Relaxed point defects in Ti3V2Si3 (P63/mcm)

Each is one defect in a periodic cell, named by the atoms that it adds and removes. Nearby atoms may have rearranged, and its site needn't be the most stable one. Unless it was free, the lattice is the bulk crystal's, which may come from another functional.

One Ti vacancy (Si36Ti35V24, net moment 0.1 μB), relaxed in r2SCAN:
95
Lattice="3.6593 -6.338 9.8576 -7.3185 0 9.8576 0 0 -29.5727" pbc="T T T"
Ti 0.887 -1.55 -25.863
Ti -1.805 0 -25.872
Ti -0.9 -1.557 -23.416
Si -2.919 0 -23.408
Si -1.454 -2.518 -20.951
Si 2.199 -3.812 -20.939
Si -4.412 0 -20.901
Ti -1.821 0 -20.938
Ti 2.756 -4.808 -18.482
Si 1.462 -2.533 -18.484
Ti -0.906 -1.538 -18.483
Si -3.014 0 -18.483
V -0.001 -4.223 -17.252
V -3.642 -2.131 -17.237
Si -4.413 0 -16.065
Si 2.199 -3.813 -16.025
Si -1.455 -2.519 -16.018
Ti -1.823 0 -16.028
V -0.003 -4.227 -14.788
V -3.658 -2.105 -14.779
Ti 2.759 -4.781 -13.558
Si -5.859 -2.524 -13.554
Si 1.458 -2.528 -13.559
Ti -0.898 -1.558 -13.56
Si -2.201 -3.812 -13.549
Ti -5.51 0 -13.546
Si -2.917 0 -13.55
V 0 -4.23 -12.328
V -3.658 -2.115 -12.316
Ti -2.772 -4.789 -11.098
Si 2.205 -3.82 -11.093
Si -1.457 -2.531 -11.107
Ti -6.414 -1.554 -11.089
Ti 0.904 -1.568 -11.091
Si -4.392 0 -11.077
Ti -1.792 0 -11.083
V 0.018 -4.207 -9.87
V -3.644 -2.126 -9.848
Ti 2.753 -4.8 -8.626
Si -2.174 -3.919 -8.624
Si 1.457 -2.526 -8.625
Ti -0.925 -1.59 -8.625
Ti -5.51 0 -8.622
Si -2.913 0 -8.625
V 0.017 -4.207 -7.38
V -3.644 -2.124 -7.399
Si 2.204 -3.819 -6.16
Ti -6.415 -1.555 -6.166
Ti 0.905 -1.566 -6.157
Si -4.394 0 -6.165
Ti -1.794 0 -6.166
Ti -2.772 -4.789 -6.148
Si -1.457 -2.532 -6.142
V 0.001 -4.233 -4.921
V -3.658 -2.119 -4.933
Si -2.199 -3.814 -3.696
Si 1.458 -2.526 -3.691
Ti -0.9 -1.558 -3.687
Ti -5.518 0 -3.695
Si -2.918 0 -3.704
V 0.002 -4.223 -2.458
V -3.661 -2.112 -2.466
Ti -2.754 -4.784 -1.232
Si -1.46 -2.526 -1.224
Ti 0.887 -1.549 -1.241
Si -4.407 0 -1.228
Ti -1.808 0 -1.237
V 0.015 -4.213 0.009
V -3.661 -2.114 -0.001
Ti 2.734 -4.748 1.232
Si -2.197 -3.805 1.231
Ti -0.904 -1.53 1.233
Ti -5.538 0 1.229
Si -2.934 0 1.232
V 0.015 -4.214 2.458
V -3.66 -2.115 2.463
Ti -2.756 -4.783 3.691
Si -1.46 -2.525 3.69
Si -4.405 0 3.686
V 0.002 -4.219 4.925
V -3.662 -2.111 4.927
Ti -4.558 -4.78 6.156
Ti 2.759 -4.78 6.17
Si -2.201 -3.81 6.156
Ti -5.514 0 6.152
V -0.002 -4.226 7.392
V -3.659 -2.108 7.387
Ti -2.755 -4.77 8.624
Si -5.117 -3.807 8.608
V -3.641 -2.131 9.845
V -0.002 -4.224 9.857
Si -2.202 -3.812 11.091
Si -5.833 -2.419 11.091
Ti -2.754 -4.772 13.558
Si -5.116 -3.807 13.573

One V vacancy (Si36Ti36V23, net moment 2.3 μB), relaxed in r2SCAN:
95
Lattice="3.6593 -6.338 9.8576 -7.3185 0 9.8576 0 0 -29.5727" pbc="T T T"
Ti -0.9 -1.564 -23.409
Si -2.913 0 -23.412
Ti 0.883 -1.562 -20.964
Ti -1.79 -0.008 -20.952
Si -1.459 -2.537 -20.945
V 0.028 -4.209 -19.715
Ti 2.749 -4.792 -18.466
Ti -0.892 -1.57 -18.48
Si -2.911 0 -18.494
V -0.01 -4.22 -17.248
V -3.659 -2.113 -17.25
Ti 1.855 -6.336 -16.021
Si -1.464 -2.526 -16.012
Ti -6.416 -1.558 -16.02
Ti 0.892 -1.56 -16.017
Si -4.399 -0.005 -16.012
Ti -1.8 -0.003 -16.02
V 0 -4.224 -14.786
V -3.659 -2.113 -14.759
Si -2.203 -3.812 -13.552
Si -5.859 -2.524 -13.552
Ti -0.892 -1.56 -13.556
Si -2.916 -0.002 -13.552
V 0.01 -4.22 -12.324
V -3.659 -2.113 -12.282
Si -0.733 -6.333 -11.088
Ti -2.749 -4.792 -11.107
Si -5.1 -3.785 -11.079
Si 2.204 -3.817 -11.078
Si -1.491 -2.524 -11.079
Ti 0.892 -1.57 -11.093
Si -4.387 -0.029 -11.079
V -0.028 -4.209 -9.858
Ti -1.854 -6.325 -8.622
Si -2.219 -3.785 -8.636
Si -5.828 -2.524 -8.636
Si 1.459 -2.537 -8.627
Ti -0.883 -1.562 -8.608
Si -2.931 -0.029 -8.636
V 0 -4.237 -7.391
V -3.659 -2.113 -7.433
Ti -2.755 -4.786 -6.159
Si -5.116 -3.812 -6.163
Si 2.202 -3.815 -6.161
Si -1.46 -2.524 -6.163
Ti 0.9 -1.564 -6.164
Si -4.402 -0.002 -6.163
V -3.659 -2.113 -4.956
V -0.001 -4.226 -4.929
Ti -1.863 -6.331 -3.698
Ti -4.557 -4.777 -3.695
Ti 2.755 -4.776 -3.694
Si -2.204 -3.807 -3.703
Si -5.855 -2.526 -3.703
Si 1.457 -2.523 -3.696
Ti -0.902 -1.558 -3.695
Ti -5.518 -0.003 -3.695
Si -2.919 -0.005 -3.703
V -0.01 -4.219 -2.467
V -3.659 -2.113 -2.466
Ti 1.865 -6.322 -1.249
Ti -2.745 -4.781 -1.235
Si 2.192 -3.806 -1.23
Si -1.456 -2.521 -1.221
Si -4.407 0 -1.221
V 0 -4.258 0
V -3.659 -2.113 0.001
Ti -1.865 -6.322 1.249
Ti -4.547 -4.784 1.237
Ti 2.745 -4.781 1.235
Si -2.192 -3.806 1.23
Si 1.456 -2.521 1.221
Ti -0.902 -1.546 1.237
Ti -5.529 -0.008 1.237
V 0.01 -4.219 2.467
V -3.659 -2.113 2.466
Ti 1.863 -6.331 3.698
Ti -2.755 -4.776 3.694
Si -1.457 -2.523 3.696
Si -4.405 0 3.696
V 0.001 -4.226 4.929
V -3.659 -2.113 4.929
Ti 2.755 -4.786 6.159
Si -2.202 -3.815 6.161
V 0 -4.237 7.391
V -3.659 -2.113 7.392
Ti 1.854 -6.325 8.622
Ti -2.772 -4.784 8.621
Ti -6.416 -1.546 8.621
V -3.659 -2.113 9.856
Si 0.733 -6.333 11.088
Si -2.204 -3.817 11.078
Ti -2.761 -4.777 13.553
Si -5.115 -3.807 13.56
Ti -1.855 -6.336 16.021

One Si vacancy (Si35Ti36V24, net moment 1.5 μB), relaxed in r2SCAN:
95
Lattice="3.6593 -6.338 9.8576 -7.3185 0 9.8576 0 0 -29.5727" pbc="T T T"
Ti 0.89 -1.547 -25.87
Ti -1.815 0 -25.875
Si 1.457 -2.524 -23.408
Ti -0.903 -1.558 -23.407
Si -2.922 0 -23.412
Si -4.393 0 -20.973
Ti -1.822 0 -20.952
Si 2.198 -3.815 -20.938
Si -1.459 -2.511 -20.938
Ti 0.897 -1.556 -20.944
V -3.66 -2.103 -19.728
Ti 2.768 -4.799 -18.483
Si 1.449 -2.531 -18.48
Ti -0.918 -1.509 -18.477
Ti -5.252 0 -18.483
V -0.009 -4.224 -17.25
V -3.648 -2.089 -17.245
Si 2.198 -3.813 -16.026
Si -1.454 -2.509 -16.02
Si -4.395 0 -15.989
Ti -1.82 0 -16.003
V -0.001 -4.224 -14.789
V -3.656 -2.118 -14.775
Si -2.201 -3.812 -13.552
Ti -0.9 -1.56 -13.556
Ti 2.756 -4.78 -13.55
Ti -5.516 0 -13.546
Si -2.917 0 -13.539
V 0.002 -4.217 -12.331
V -3.661 -2.116 -12.314
Ti -2.768 -4.79 -11.089
Si 2.201 -3.827 -11.081
Si -1.458 -2.534 -11.089
Ti 0.903 -1.574 -11.087
Si -4.4 0 -11.078
Ti -1.794 0 -11.078
V -0.001 -4.235 -9.87
V -3.653 -2.125 -9.85
Ti 2.741 -4.829 -8.62
Si -2.185 -3.848 -8.622
Si 1.455 -2.547 -8.628
Ti -0.906 -1.575 -8.626
Ti -5.513 0 -8.62
Si -2.912 0 -8.622
V 0.011 -4.249 -7.387
V -3.651 -2.123 -7.396
Ti -2.77 -4.791 -6.155
Si 2.205 -3.829 -6.162
Si -1.454 -2.538 -6.164
Ti -6.417 -1.552 -6.158
Ti 0.905 -1.576 -6.166
Si -4.395 0 -6.162
Ti -1.791 0 -6.165
V 0.003 -4.22 -4.917
V -3.657 -2.117 -4.931
Si -2.203 -3.814 -3.693
Si -5.858 -2.524 -3.699
Si 1.458 -2.526 -3.694
Ti -0.901 -1.56 -3.695
Ti -5.518 0 -3.701
Si -2.918 0 -3.707
V -0.002 -4.222 -2.457
V -3.66 -2.113 -2.464
Ti -2.762 -4.782 -1.229
Si -1.461 -2.523 -1.223
Ti 0.892 -1.549 -1.231
Si -4.412 0 -1.229
Ti -1.817 0 -1.239
V 0.006 -4.213 0.007
V -3.668 -2.115 -0.003
Si -2.21 -3.807 1.236
Ti -0.891 -1.539 1.232
Ti -5.537 0 1.232
Si -2.927 0 1.228
V 0.008 -4.215 2.461
V -3.668 -2.114 2.465
Ti -2.758 -4.786 3.7
Si -1.461 -2.525 3.689
Si -4.412 0 3.692
V 0.002 -4.221 4.926
V -3.66 -2.114 4.926
Ti -4.559 -4.778 6.159
Ti 2.758 -4.778 6.163
Si -2.199 -3.814 6.158
Ti -5.52 0 6.16
V -0.001 -4.225 7.394
V -3.658 -2.121 7.384
Ti -2.757 -4.764 8.628
Si -5.117 -3.804 8.626
V -0.009 -4.223 9.855
Ti -4.565 -4.763 11.089
Si -2.204 -3.791 11.087
Si -5.844 -2.49 11.093
Ti -2.755 -4.762 13.549
Si -5.113 -3.8 13.551
